Relaxed structures: PtTeS on Mo0.25W0.75Te2

In the stack, the two sheets are strained by up to about 3% to share a cell.

The stack (Mo4Pt13S13Te45W12), relaxed in r2SCAN+rVV10:
87
Lattice="13.8603 0 0 -6.9301 12.0034 0 0 0 23.7291" pbc="T T F"
Te 0.002 1.997 6.963
Te 3.467 1.999 6.972
Te 6.93 1.997 6.97
Te 10.394 2.003 6.969
Te -1.735 5.006 6.967
Te 1.737 5.005 6.968
Te 5.195 5.003 6.971
Te 8.666 5.005 6.97
Te -3.464 7.998 6.969
Te 0 8.003 6.973
Te 3.463 7.998 6.969
Te 6.93 8 6.973
Te -5.199 11.002 6.965
Te -1.729 11.003 6.969
Te 1.726 11.005 6.967
Te 5.199 11.004 6.964
Mo 6.927 0.001 8.801
W -1.725 3.007 8.79
W 1.732 3.003 8.793
W 5.203 3.003 8.801
W 8.657 3.007 8.798
Mo -3.462 6.002 8.801
W 0.005 5.998 8.798
Mo 3.466 6.003 8.802
W 6.93 5.995 8.802
W -5.193 9 8.797
W -1.737 9.004 8.801
W 1.735 9.008 8.799
W 5.19 9.004 8.795
W -3.465 11.993 8.797
W 3.46 12.001 8.791
Mo 6.929 12 8.787
Te 0.004 1.991 10.613
Te 3.464 1.991 10.626
Te 6.932 2 10.637
Te 10.402 2.008 10.616
Te -1.724 5.002 10.63
Te 1.739 4.998 10.633
Te 5.195 5.001 10.64
Te 8.67 5.005 10.637
Te -3.465 7.997 10.638
Te 0.002 8.003 10.634
Te 3.46 8.005 10.635
Te 6.923 8.004 10.629
Te -5.209 10.998 10.624
Te -1.733 11.001 10.638
Te 1.728 11.013 10.632
Te 5.193 11.011 10.616
S 6.176 0.476 14.114
S 9.898 1.392 14.126
S -0.228 2.332 14.131
S 3.51 3.257 14.117
S 7.237 4.17 14.111
S -2.9 5.096 14.119
S 0.838 6.024 14.115
S 4.579 6.937 14.114
S 8.311 7.865 14.115
S -1.821 8.788 14.11
S 1.91 9.702 14.114
S 5.649 10.627 14.129
S -4.477 11.566 14.123
Pt 0.311 0.17 15.293
Pt 4.042 1.095 15.29
Pt 7.771 2.015 15.291
Pt 11.502 2.941 15.292
Pt 1.376 3.867 15.291
Pt 5.108 4.787 15.291
Pt 8.839 5.71 15.291
Pt -1.289 6.635 15.287
Pt 2.442 7.558 15.288
Pt 6.176 8.478 15.292
Pt -3.951 9.402 15.288
Pt -0.224 10.325 15.287
Pt 3.506 11.247 15.29
Te 12.036 0.785 16.679
Te 1.912 1.712 16.681
Te 5.642 2.634 16.685
Te 9.368 3.557 16.683
Te -0.757 4.481 16.68
Te 2.977 5.403 16.683
Te 6.706 6.323 16.686
Te -3.423 7.249 16.681
Te 0.31 8.171 16.68
Te 4.042 9.092 16.681
Te 7.775 10.017 16.681
Te -2.353 10.944 16.68
Te 1.375 11.865 16.681
